Relaxed structures from a DFT study of Mg on Al's site in AlN (P63mc)

They can include metastable forms and reference structures, such as a clean host or a free molecule. Learned potentials proposed many of the starting structures, and made any amorphous part.

A periodic cell (Al149MgN150, net moment 1 μB), relaxed in HSE06:
300
Lattice="15.5237 0 0 -7.7618 13.4439 0 0 0 14.9044" pbc="T T T"
Al 3.104 1.795 -0.001
Al -1.546 4.489 0
Al 1.554 4.48 -0.001
Al 4.654 4.48 -0.001
Al 7.754 4.489 0
Al -0.004 7.16 0
Al 6.212 7.16 0
Al -6.2 12.55 0
Al -3.116 12.55 0
N 0.003 1.795 1.898
N 3.104 1.795 1.898
N 6.206 1.795 1.898
N 9.304 1.804 1.899
N 12.428 1.804 1.899
N -1.548 4.485 1.899
N 1.553 4.481 1.898
N 4.655 4.481 1.898
N 7.756 4.485 1.899
N 10.866 4.483 1.898
N -3.105 7.17 1.898
N -0.001 7.164 1.899
N 3.104 7.167 1.898
N 6.209 7.164 1.899
N 9.313 7.17 1.898
N 1.547 9.845 1.899
N 4.662 9.845 1.899
N -4.658 9.86 1.898
N -1.554 9.859 1.898
N 7.762 9.858 1.898
N -6.204 12.551 1.899
N -3.111 12.551 1.899
N -0.016 12.551 1.899
N 6.224 12.551 1.899
N 3.104 12.548 2.105
Al 1.554 0.898 2.484
Al 4.654 0.898 2.484
Al 7.755 0.9 2.482
Al 13.976 0.9 2.482
Al 10.866 0.972 2.49
Al 0.002 3.586 2.484
Al 3.104 3.585 2.484
Al 6.206 3.586 2.484
Al 9.308 3.598 2.483
Al 12.424 3.598 2.483
Al -1.553 6.274 2.485
Al 1.552 6.271 2.484
Al 4.656 6.271 2.484
Al 7.762 6.274 2.485
Al 10.866 6.276 2.482
Al -3.107 8.962 2.482
Al -0.009 8.951 2.483
Al 3.104 8.956 2.482
Al 6.217 8.951 2.483
Al 9.315 8.962 2.482
Al 1.487 11.614 2.49
Al 4.722 11.614 2.49
Al -4.658 11.651 2.485
Al -1.567 11.651 2.483
Al 7.775 11.65 2.483
N 1.552 0.897 4.382
N 4.656 0.897 4.382
N 7.76 0.897 4.382
N 10.866 0.9 4.384
N 13.972 0.897 4.382
N 0 3.586 4.382
N 3.104 3.585 4.382
N 6.208 3.586 4.382
N 9.313 3.587 4.382
N 12.419 3.587 4.382
N -1.554 6.274 4.383
N 1.551 6.273 4.382
N 4.657 6.273 4.382
N 7.762 6.274 4.383
N 10.866 6.275 4.38
N -3.106 8.963 4.38
N -0.002 8.962 4.382
N 3.104 8.961 4.382
N 6.21 8.962 4.382
N 9.314 8.963 4.38
N 1.549 11.65 4.384
N 4.66 11.65 4.384
N -4.658 11.651 4.383
N -1.555 11.651 4.382
N 7.763 11.651 4.382
Al 0.002 1.794 4.968
Al 3.104 1.793 4.968
Al 6.206 1.794 4.968
Al 9.305 1.798 4.971
Al 12.427 1.798 4.971
Al -1.552 4.483 4.969
Al 1.552 4.481 4.968
Al 4.656 4.481 4.968
Al 7.76 4.483 4.969
Al 10.866 4.484 4.968
Al -3.106 7.171 4.968
Al -0.001 7.168 4.969
Al 3.104 7.167 4.968
Al 6.209 7.168 4.969
Al 9.314 7.171 4.968
Al 1.551 9.849 4.971
Al 4.657 9.849 4.971
Al -4.658 9.858 4.968
Al -1.555 9.858 4.968
Al 7.763 9.858 4.968
Al -6.208 12.548 4.969
Al -3.107 12.548 4.969
Al 3.104 12.548 4.967
Al -0.009 12.552 4.971
Al 6.217 12.552 4.971
N -0.001 1.793 6.864
N 3.104 1.793 6.865
N 6.209 1.793 6.864
N 9.315 1.792 6.866
N 12.417 1.792 6.866
N -1.553 4.481 6.865
N 1.552 4.481 6.865
N 4.656 4.481 6.865
N 7.761 4.481 6.865
N 10.866 4.482 6.864
N -3.106 7.17 6.865
N 0 7.17 6.865
N 3.104 7.17 6.864
N 6.209 7.17 6.865
N 9.314 7.17 6.865
N -4.658 9.859 6.865
N -1.553 9.859 6.864
N 1.552 9.861 6.866
N 4.656 9.861 6.866
N 7.762 9.859 6.864
N -6.21 12.548 6.865
N -3.105 12.548 6.865
N 0.001 12.547 6.866
N 3.104 12.548 6.861
N 6.207 12.547 6.866
Al 1.552 0.897 7.452
Al 4.656 0.897 7.452
Al 7.76 0.897 7.452
Al 10.866 0.894 7.459
Al 13.972 0.897 7.453
Al 0 3.585 7.452
Al 3.104 3.585 7.452
Al 6.209 3.585 7.452
Al 9.314 3.587 7.452
Al 12.418 3.587 7.452
Al -1.553 6.274 7.452
Al 1.552 6.274 7.452
Al 4.656 6.274 7.452
Al 7.762 6.274 7.452
Al 10.866 6.274 7.453
Al -3.106 8.963 7.453
Al -0.002 8.962 7.452
Al 3.104 8.961 7.453
Al 6.21 8.962 7.452
Al 9.314 8.963 7.453
Al -4.658 11.651 7.452
Al -1.554 11.65 7.452
Al 1.554 11.653 7.459
Al 4.654 11.653 7.459
Al 7.762 11.65 7.452
N 1.552 0.897 9.349
N 4.656 0.897 9.348
N 7.76 0.897 9.347
N 13.972 0.897 9.347
N 0 3.585 9.349
N 3.104 3.585 9.349
N 6.209 3.585 9.348
N 9.314 3.586 9.347
N 12.418 3.586 9.347
N -1.553 6.274 9.348
N 1.552 6.274 9.349
N 4.656 6.274 9.349
N 7.762 6.274 9.348
N 10.866 6.274 9.349
N -3.105 8.963 9.349
N -0.001 8.963 9.347
N 3.104 8.962 9.347
N 6.21 8.963 9.347
N 9.314 8.963 9.349
N -4.658 11.651 9.348
N -1.553 11.651 9.347
N 7.762 11.651 9.347
N 10.866 0.893 9.357
N 1.555 11.654 9.357
N 4.653 11.654 9.357
Al 0 1.793 9.937
Al 3.104 1.793 9.936
Al 6.208 1.793 9.937
Al 9.312 1.794 9.936
Al 12.42 1.794 9.936
Al -1.553 4.482 9.935
Al 1.552 4.481 9.936
Al 4.656 4.481 9.936
Al 7.761 4.482 9.935
Al 10.866 4.481 9.937
Al -3.105 7.17 9.936
Al -0.001 7.17 9.935
Al 3.104 7.17 9.937
Al 6.209 7.17 9.935
Al 9.313 7.17 9.936
Al -4.658 9.859 9.936
Al -1.553 9.859 9.937
Al 1.552 9.857 9.936
Al 4.657 9.857 9.936
Al 7.761 9.859 9.937
Al -6.21 12.548 9.935
Al -3.106 12.548 9.935
Al -0.003 12.549 9.936
Al 6.211 12.549 9.936
Al 3.104 12.548 9.965
N 0.001 1.794 11.834
N 3.104 1.793 11.833
N 6.207 1.794 11.834
N 9.306 1.799 11.828
N 12.426 1.799 11.828
N -1.55 4.483 11.831
N 1.552 4.481 11.833
N 4.656 4.481 11.833
N 7.759 4.483 11.831
N 10.866 4.482 11.834
N -3.105 7.17 11.833
N -0.001 7.167 11.831
N 3.104 7.168 11.834
N 6.209 7.167 11.831
N 9.313 7.17 11.833
N 1.55 9.849 11.828
N 4.658 9.849 11.828
N -4.658 9.859 11.833
N -1.553 9.859 11.834
N 7.762 9.859 11.834
N -6.207 12.549 11.831
N -3.108 12.549 11.831
N -0.01 12.552 11.828
N 6.218 12.552 11.828
N 3.104 12.548 11.877
Al 1.553 0.897 12.419
Al 4.656 0.897 12.419
Al 7.76 0.897 12.421
Al 10.866 0.923 12.431
Al 13.972 0.897 12.421
Al 0 3.586 12.419
Al 3.104 3.585 12.419
Al 6.208 3.586 12.419
Al 9.31 3.59 12.422
Al 12.422 3.59 12.422
Al -1.553 6.274 12.419
Al 1.551 6.273 12.419
Al 4.657 6.273 12.419
Al 7.761 6.274 12.419
Al 10.866 6.275 12.421
Al -3.106 8.963 12.421
Al -0.003 8.958 12.422
Al 3.104 8.962 12.421
Al 6.211 8.958 12.422
Al 9.314 8.962 12.421
Al 1.528 11.638 12.431
Al 4.68 11.638 12.431
Al -4.658 11.652 12.419
Al -1.558 11.652 12.422
Al 7.767 11.652 12.422
N 1.555 0.898 14.318
N 4.654 0.898 14.318
N 7.757 0.899 14.321
N 13.975 0.899 14.321
N 10.866 1.033 14.303
N 0.003 3.587 14.318
N 3.104 3.585 14.317
N 6.206 3.587 14.318
N 9.3 3.611 14.318
N 12.432 3.611 14.318
N -1.554 6.274 14.317
N 1.552 6.27 14.318
N 4.656 6.27 14.318
N 7.762 6.274 14.317
N 10.866 6.278 14.318
N -0.016 8.938 14.318
N 6.225 8.938 14.318
N -3.109 8.961 14.318
N 3.104 8.958 14.321
N 9.317 8.961 14.318
N 1.434 11.583 14.303
N 4.775 11.583 14.303
N -4.658 11.651 14.317
N -1.583 11.65 14.318
N 7.791 11.65 14.318
Mg 3.104 12.548 14.768
Al 0.002 1.794 14.902
Al 6.206 1.794 14.902
Al 9.308 1.819 14.896
Al 12.424 1.819 14.896
Al 10.866 4.485 14.899
Al -3.105 7.17 14.902
Al 3.104 7.167 14.902
Al 9.313 7.17 14.902
Al 1.532 9.841 14.896
Al 4.676 9.841 14.896
Al -4.658 9.859 14.902
Al -1.556 9.857 14.899
Al 7.764 9.857 14.899
Al -0.026 12.54 14.896
Al 6.234 12.54 14.896

A periodic cell (Al149MgN150, charge -1), relaxed in HSE06:
300
Lattice="15.5237 0 0 -7.7618 13.4439 0 0 0 14.9044" pbc="T T T"
Al -0.004 1.791 0
Al 3.104 1.794 0.001
Al 6.212 1.791 0
Al -1.549 4.486 0.002
Al 1.553 4.481 0.001
Al 4.655 4.481 0.001
Al 7.757 4.486 0.002
Al -3.105 7.17 0
Al -0.002 7.164 0.002
Al 3.104 7.174 0
Al 6.21 7.164 0.002
Al 9.313 7.17 0
Al -4.658 9.86 0
Al -6.204 12.549 0.002
Al -3.111 12.549 0.002
N 0.001 1.794 1.9
N 3.104 1.794 1.9
N 6.207 1.794 1.9
N 9.311 1.798 1.902
N 12.421 1.798 1.902
N -1.55 4.484 1.902
N 1.553 4.481 1.9
N 4.655 4.481 1.9
N 7.758 4.484 1.902
N 10.866 4.483 1.898
N -3.105 7.17 1.899
N -0.001 7.167 1.902
N 3.104 7.169 1.9
N 6.209 7.167 1.902
N 9.313 7.17 1.899
N -4.658 9.859 1.899
N -1.554 9.858 1.898
N 1.548 9.854 1.902
N 4.66 9.854 1.902
N 7.763 9.858 1.898
N -6.207 12.549 1.902
N -3.109 12.549 1.902
N -0.007 12.548 1.902
N 6.215 12.548 1.902
N 3.104 12.548 2.036
Al 1.551 0.897 2.484
Al 4.657 0.897 2.484
Al 7.766 0.894 2.48
Al 10.866 0.891 2.492
Al 13.966 0.894 2.48
Al -0.001 3.584 2.484
Al 3.104 3.585 2.485
Al 6.209 3.584 2.484
Al 9.313 3.584 2.482
Al 12.419 3.584 2.482
Al -1.553 6.274 2.486
Al 1.552 6.275 2.484
Al 4.656 6.275 2.484
Al 7.761 6.274 2.486
Al 10.866 6.273 2.482
Al -3.105 8.963 2.482
Al 0.001 8.963 2.482
Al 3.104 8.968 2.48
Al 6.207 8.963 2.482
Al 9.313 8.963 2.482
Al -4.658 11.652 2.486
Al -1.552 11.653 2.482
Al 1.557 11.655 2.492
Al 4.651 11.655 2.492
Al 7.76 11.653 2.482
N 1.553 0.897 4.383
N 4.655 0.897 4.383
N 7.76 0.897 4.384
N 10.866 0.916 4.401
N 13.972 0.897 4.384
N 0 3.586 4.383
N 3.104 3.585 4.383
N 6.208 3.586 4.383
N 9.312 3.59 4.383
N 12.42 3.59 4.383
N -1.554 6.274 4.384
N 1.552 6.273 4.383
N 4.656 6.273 4.383
N 7.762 6.275 4.384
N 10.866 6.275 4.382
N -3.107 8.962 4.382
N -0.004 8.959 4.383
N 3.104 8.962 4.384
N 6.212 8.959 4.383
N 9.315 8.962 4.382
N 1.534 11.642 4.401
N 4.674 11.642 4.401
N -4.658 11.651 4.384
N -1.558 11.651 4.383
N 7.766 11.651 4.383
Al 3.104 12.548 4.933
Al -0.002 1.792 4.966
Al 3.104 1.793 4.968
Al 6.21 1.792 4.966
Al 9.313 1.796 4.969
Al 12.419 1.796 4.969
Al -1.553 4.482 4.967
Al 1.552 4.482 4.968
Al 4.656 4.482 4.968
Al 7.761 4.482 4.967
Al 10.866 4.482 4.966
Al -3.106 7.171 4.968
Al -0.001 7.17 4.967
Al 3.104 7.171 4.966
Al 6.209 7.17 4.967
Al 9.314 7.171 4.968
Al -4.658 9.859 4.968
Al -1.553 9.859 4.966
Al 1.549 9.857 4.969
Al 4.659 9.857 4.969
Al 7.761 9.859 4.966
Al -6.21 12.548 4.967
Al -3.106 12.548 4.967
Al -0.004 12.547 4.969
Al 6.212 12.547 4.969
N 3.104 12.548 6.849
N 0.002 1.794 6.864
N 3.104 1.793 6.866
N 6.206 1.794 6.864
N 9.31 1.796 6.868
N 12.422 1.796 6.868
N -1.552 4.482 6.866
N 1.552 4.481 6.866
N 4.656 4.481 6.866
N 7.76 4.482 6.865
N 10.866 4.483 6.864
N -3.106 7.17 6.866
N -0.001 7.169 6.866
N 3.104 7.167 6.864
N 6.209 7.169 6.866
N 9.314 7.171 6.866
N -4.658 9.859 6.866
N -1.555 9.858 6.864
N 1.551 9.855 6.868
N 4.657 9.855 6.868
N 7.763 9.858 6.864
N -6.209 12.548 6.866
N -3.107 12.548 6.865
N -0.005 12.549 6.868
N 6.213 12.549 6.868
Al 7.76 0.897 7.449
Al 10.866 0.892 7.442
Al 13.972 0.897 7.449
Al 3.104 8.961 7.449
Al 1.556 11.654 7.442
Al 4.652 11.654 7.443
Al 1.551 0.897 7.452
Al 4.657 0.897 7.452
Al -0.001 3.585 7.452
Al 3.104 3.585 7.453
Al 6.209 3.585 7.452
Al 9.314 3.586 7.451
Al 12.418 3.586 7.451
Al -1.553 6.274 7.452
Al 1.552 6.274 7.452
Al 4.656 6.274 7.452
Al 7.761 6.274 7.452
Al 10.866 6.274 7.453
Al -3.105 8.963 7.453
Al -0.001 8.963 7.451
Al 6.209 8.963 7.451
Al 9.313 8.963 7.453
Al -4.658 11.652 7.452
Al -1.554 11.651 7.451
Al 7.762 11.651 7.451
N 1.552 0.897 9.349
N 4.656 0.897 9.349
N 7.758 0.898 9.342
N 10.866 0.895 9.342
N 13.974 0.898 9.342
N 0 3.585 9.349
N 6.208 3.586 9.349
N 9.314 3.588 9.346
N 12.418 3.588 9.346
N -1.553 6.274 9.349
N 1.552 6.273 9.349
N 4.656 6.273 9.349
N 7.761 6.274 9.349
N -0.004 8.961 9.346
N 3.104 8.959 9.342
N 6.212 8.961 9.346
N -1.556 11.65 9.346
N 7.764 11.65 9.346
N -4.658 11.651 9.349
N 1.553 11.652 9.342
N 4.655 11.652 9.342
N 3.104 3.585 9.35
N 10.866 6.274 9.351
N -3.106 8.963 9.351
N 9.314 8.963 9.351
Al -0.002 1.792 9.938
Al 3.104 1.792 9.937
Al 6.21 1.792 9.938
Al 9.313 1.792 9.93
Al 12.419 1.792 9.93
Al -1.554 4.481 9.937
Al 1.551 4.482 9.937
Al 4.657 4.482 9.937
Al 7.762 4.481 9.937
Al 10.866 4.48 9.938
Al -3.105 7.17 9.938
Al -0.001 7.171 9.937
Al 3.104 7.172 9.938
Al 6.209 7.171 9.937
Al 9.313 7.17 9.938
Al -4.658 9.859 9.938
Al -1.552 9.86 9.938
Al 1.553 9.859 9.93
Al 4.655 9.859 9.93
Al 7.76 9.86 9.938
Al -6.211 12.548 9.937
Al -3.105 12.548 9.937
Al 0 12.549 9.93
Al 3.104 12.548 9.948
Al 6.208 12.549 9.93
N 0.002 1.794 11.834
N 3.104 1.793 11.834
N 6.207 1.794 11.834
N 9.305 1.798 11.818
N 12.427 1.798 11.818
N -1.551 4.483 11.832
N 1.552 4.481 11.834
N 4.656 4.481 11.834
N 7.759 4.483 11.832
N 10.866 4.481 11.835
N -3.105 7.17 11.835
N -0.001 7.168 11.832
N 3.104 7.168 11.834
N 6.209 7.168 11.832
N 9.313 7.17 11.835
N 1.551 9.849 11.818
N 4.657 9.849 11.818
N -4.658 9.859 11.835
N -1.553 9.859 11.835
N 7.761 9.859 11.835
N -6.208 12.549 11.832
N -3.108 12.549 11.832
N 3.104 12.548 11.845
N -0.01 12.553 11.818
N 6.218 12.553 11.818
Al 1.551 0.896 12.422
Al 4.657 0.896 12.422
Al 7.765 0.894 12.42
Al 10.866 0.912 12.432
Al 13.967 0.894 12.42
Al -0.001 3.585 12.422
Al 3.104 3.585 12.421
Al 6.21 3.585 12.422
Al 9.312 3.582 12.424
Al 12.42 3.582 12.424
Al -1.552 6.273 12.422
Al 1.552 6.275 12.422
Al 4.656 6.275 12.422
Al 7.76 6.273 12.422
Al 10.866 6.273 12.423
Al -3.104 8.964 12.423
Al 0.003 8.963 12.424
Al 3.104 8.967 12.42
Al 6.205 8.963 12.424
Al 9.312 8.964 12.423
Al 1.538 11.644 12.432
Al 4.67 11.644 12.432
Al -4.658 11.653 12.422
Al -1.551 11.655 12.424
Al 7.759 11.655 12.424
N 1.554 0.899 14.32
N 4.654 0.899 14.32
N 7.758 0.898 14.318
N 13.974 0.898 14.318
N 10.866 1.029 14.279
N 0.003 3.586 14.32
N 3.104 3.585 14.319
N 6.205 3.586 14.32
N 9.299 3.609 14.319
N 12.432 3.609 14.319
N -1.553 6.274 14.319
N 1.552 6.271 14.32
N 4.656 6.271 14.32
N 7.761 6.274 14.319
N 10.866 6.277 14.32
N -0.014 8.939 14.319
N 6.222 8.939 14.319
N -3.108 8.961 14.32
N 3.104 8.959 14.318
N 9.316 8.961 14.32
N 1.437 11.585 14.279
N 4.771 11.585 14.279
N -4.658 11.652 14.319
N -1.58 11.652 14.319
N 7.789 11.652 14.319
Al 9.321 1.806 14.898
Al 12.41 1.806 14.898
Al 10.866 4.48 14.901
Al -1.552 9.86 14.901
Al 1.537 9.86 14.898
Al 4.672 9.86 14.898
Al 7.76 9.86 14.901
Al -0.008 12.534 14.898
Mg 3.104 12.548 14.891
Al 6.216 12.535 14.898

A periodic cell (Al149MgN150, net moment 1 μB), relaxed in DD-r2SCAN (23.6% exact exchange):
300
Lattice="15.468 0 0 -7.734 13.3956 0 0 0 14.8518" pbc="T T T"
Al 3.092 1.789 -0.001
Al -1.541 4.473 0
Al 1.548 4.464 -0.001
Al 4.637 4.464 -0.001
Al 7.726 4.473 0
Al -0.004 7.135 0
Al 6.189 7.135 0
Al -6.178 12.505 0
Al -3.105 12.505 0
N 0.002 1.788 1.892
N 3.092 1.788 1.892
N 6.183 1.788 1.892
N 9.269 1.798 1.893
N 12.383 1.798 1.893
N -1.543 4.469 1.893
N 1.547 4.464 1.892
N 4.637 4.464 1.892
N 7.727 4.469 1.893
N 10.826 4.466 1.891
N -3.094 7.144 1.891
N -0.002 7.138 1.893
N 3.092 7.141 1.892
N 6.186 7.138 1.893
N 9.279 7.144 1.891
N -4.642 9.825 1.891
N -1.549 9.823 1.891
N 1.54 9.809 1.893
N 4.644 9.809 1.892
N 7.733 9.823 1.891
N -6.183 12.506 1.893
N -3.101 12.506 1.893
N -0.017 12.506 1.893
N 6.201 12.506 1.892
N 3.092 12.503 2.098
Al 1.548 0.895 2.475
Al 4.637 0.895 2.475
Al 7.727 0.897 2.474
Al 13.926 0.897 2.474
Al 10.826 0.975 2.483
Al 0.001 3.573 2.475
Al 3.092 3.572 2.476
Al 6.183 3.573 2.475
Al 9.273 3.586 2.474
Al 12.38 3.586 2.474
Al 1.546 6.248 2.475
Al 4.638 6.248 2.475
Al -1.549 6.252 2.477
Al 7.733 6.252 2.477
Al 10.826 6.253 2.473
Al -3.097 8.93 2.473
Al -0.01 8.918 2.474
Al 3.092 8.924 2.474
Al 6.194 8.918 2.474
Al 9.281 8.93 2.473
Al -4.642 11.609 2.477
Al -1.563 11.609 2.474
Al 1.474 11.569 2.483
Al 4.71 11.569 2.483
Al 7.747 11.609 2.474
N 1.546 0.893 4.367
N 4.638 0.893 4.367
N 7.732 0.894 4.367
N 10.826 0.896 4.366
N 13.921 0.894 4.367
N -0.001 3.573 4.367
N 3.092 3.572 4.367
N 6.185 3.573 4.367
N 9.279 3.574 4.366
N 12.373 3.574 4.366
N -1.549 6.252 4.368
N 1.545 6.251 4.367
N 4.639 6.251 4.367
N 7.733 6.252 4.368
N 10.826 6.252 4.365
N -3.095 8.93 4.365
N -0.002 8.93 4.366
N 3.092 8.93 4.367
N 6.187 8.93 4.366
N 9.28 8.93 4.365
N -4.642 11.609 4.368
N -1.549 11.609 4.366
N 1.543 11.608 4.367
N 4.641 11.608 4.366
N 7.734 11.609 4.366
Al 0.001 1.788 4.951
Al 3.092 1.787 4.951
Al 6.183 1.788 4.951
Al 9.272 1.791 4.955
Al 12.38 1.791 4.955
Al -1.547 4.467 4.952
Al 1.546 4.465 4.951
Al 4.639 4.465 4.951
Al 7.731 4.467 4.952
Al 10.826 4.468 4.951
Al -3.096 7.145 4.951
Al -0.002 7.143 4.952
Al 3.092 7.141 4.951
Al 6.186 7.143 4.952
Al 9.28 7.145 4.951
Al -4.642 9.823 4.951
Al -1.55 9.823 4.951
Al 1.545 9.815 4.955
Al 4.639 9.815 4.955
Al 7.734 9.823 4.951
Al -6.187 12.503 4.952
Al -3.097 12.503 4.952
Al -0.009 12.507 4.955
Al 3.092 12.503 4.953
Al 6.193 12.507 4.955
N -0.002 1.786 6.84
N 3.092 1.786 6.842
N 6.186 1.786 6.84
N 9.281 1.785 6.843
N 12.371 1.785 6.843
N -1.548 4.465 6.841
N 1.545 4.465 6.841
N 4.639 4.465 6.842
N 7.733 4.465 6.841
N 10.826 4.466 6.84
N -3.095 7.145 6.841
N -0.001 7.145 6.841
N 3.092 7.145 6.84
N 6.185 7.145 6.841
N 9.28 7.145 6.841
N -4.642 9.823 6.841
N -1.549 9.823 6.84
N 1.545 9.826 6.843
N 4.639 9.826 6.843
N 7.733 9.823 6.84
N -6.189 12.503 6.841
N -3.095 12.503 6.841
N 0 12.502 6.843
N 3.092 12.503 6.839
N 6.184 12.502 6.842
Al 1.546 0.893 7.426
Al 4.639 0.893 7.426
Al 7.731 0.894 7.427
Al 10.826 0.891 7.434
Al 13.921 0.894 7.427
Al -0.001 3.572 7.426
Al 3.092 3.572 7.427
Al 6.185 3.572 7.426
Al 9.28 3.574 7.427
Al 12.372 3.574 7.427
Al -1.549 6.252 7.426
Al 1.546 6.251 7.426
Al 4.639 6.251 7.426
Al 7.733 6.252 7.426
Al 10.826 6.252 7.427
Al -3.095 8.93 7.427
Al -0.003 8.93 7.427
Al 3.092 8.929 7.427
Al 6.187 8.93 7.427
Al 9.28 8.93 7.427
Al -4.642 11.609 7.426
Al -1.549 11.609 7.427
Al 1.547 11.611 7.434
Al 4.637 11.611 7.434
Al 7.734 11.609 7.427
N 1.545 0.894 9.316
N 4.639 0.894 9.316
N 7.732 0.894 9.314
N 10.826 0.889 9.325
N 13.921 0.894 9.314
N -0.001 3.572 9.316
N 3.092 3.572 9.316
N 6.185 3.572 9.316
N 9.28 3.573 9.315
N 12.373 3.573 9.315
N -1.549 6.252 9.315
N 1.546 6.251 9.316
N 4.639 6.251 9.316
N 7.733 6.252 9.315
N 10.826 6.251 9.317
N -3.095 8.931 9.317
N -0.002 8.93 9.315
N 3.092 8.929 9.314
N 6.187 8.93 9.315
N 9.279 8.931 9.317
N -4.642 11.609 9.315
N -1.549 11.609 9.315
N 1.549 11.612 9.325
N 4.636 11.612 9.325
N 7.733 11.609 9.315
Al -0.001 1.787 9.902
Al 3.092 1.786 9.901
Al 6.185 1.787 9.902
Al 9.277 1.788 9.902
Al 12.375 1.788 9.902
Al -1.548 4.466 9.901
Al 1.545 4.465 9.901
Al 4.639 4.465 9.901
Al 7.732 4.466 9.901
Al 10.826 4.465 9.903
Al -3.095 7.144 9.902
Al -0.001 7.144 9.901
Al 3.092 7.144 9.902
Al 6.186 7.144 9.901
Al 9.279 7.144 9.902
Al -4.642 9.824 9.902
Al -1.548 9.824 9.903
Al 1.545 9.821 9.902
Al 4.639 9.821 9.902
Al 7.732 9.824 9.903
Al -6.188 12.503 9.901
Al -3.095 12.503 9.901
Al -0.004 12.504 9.902
Al 3.092 12.503 9.932
Al 6.188 12.504 9.902
N 0.001 1.788 11.792
N 3.092 1.787 11.791
N 6.184 1.788 11.792
N 9.271 1.793 11.786
N 12.381 1.793 11.786
N -1.545 4.467 11.789
N 1.546 4.465 11.791
N 4.638 4.465 11.791
N 7.73 4.467 11.789
N 10.826 4.466 11.793
N -3.095 7.144 11.792
N -0.002 7.141 11.789
N 3.092 7.142 11.792
N 6.186 7.141 11.789
N 9.279 7.144 11.792
N -4.642 9.824 11.792
N -1.549 9.823 11.793
N 1.544 9.813 11.786
N 4.641 9.813 11.786
N 7.733 9.823 11.793
N -6.185 12.504 11.789
N -3.098 12.504 11.789
N -0.011 12.506 11.786
N 3.092 12.503 11.838
N 6.196 12.506 11.786
Al 1.546 0.893 12.376
Al 4.638 0.893 12.376
Al 7.732 0.894 12.378
Al 10.826 0.922 12.388
Al 13.921 0.894 12.377
Al -0.001 3.573 12.376
Al 3.092 3.572 12.375
Al 6.185 3.573 12.376
Al 9.276 3.577 12.379
Al 12.376 3.577 12.379
Al -1.548 6.251 12.376
Al 1.545 6.251 12.376
Al 4.639 6.251 12.376
Al 7.732 6.251 12.376
Al 10.826 6.252 12.377
Al -3.096 8.93 12.377
Al -0.004 8.925 12.379
Al 3.092 8.929 12.377
Al 6.188 8.925 12.379
Al 9.28 8.93 12.377
Al -4.642 11.61 12.376
Al -1.554 11.61 12.379
Al 1.521 11.596 12.388
Al 4.664 11.595 12.388
Al 7.738 11.61 12.379
N 1.548 0.895 14.268
N 4.636 0.895 14.268
N 7.728 0.896 14.271
N 13.924 0.896 14.271
N 10.826 1.029 14.252
N 0.002 3.574 14.268
N 3.092 3.572 14.267
N 6.183 3.574 14.268
N 9.266 3.598 14.268
N 12.387 3.598 14.268
N 1.546 6.248 14.268
N 4.639 6.248 14.268
N -1.549 6.252 14.266
N 7.733 6.252 14.266
N 10.826 6.255 14.268
N -3.098 8.929 14.268
N -0.017 8.906 14.268
N 3.092 8.926 14.271
N 6.201 8.906 14.268
N 9.283 8.929 14.268
N 1.428 11.542 14.253
N 4.757 11.542 14.252
N -4.642 11.609 14.267
N -1.577 11.609 14.268
N 7.762 11.609 14.268
Mg 3.092 12.503 14.699
Al 9.274 1.812 14.843
Al 12.378 1.812 14.843
Al 10.826 4.469 14.847
Al -3.095 7.144 14.85
Al 9.279 7.144 14.85
Al -4.642 9.824 14.85
Al -1.551 9.822 14.847
Al 1.526 9.806 14.843
Al 4.658 9.806 14.843
Al 7.736 9.822 14.847
Al -0.026 12.495 14.843
Al 6.21 12.495 14.843
Al 0.001 1.788 14.85
Al 6.183 1.788 14.85
Al 3.092 7.142 14.85
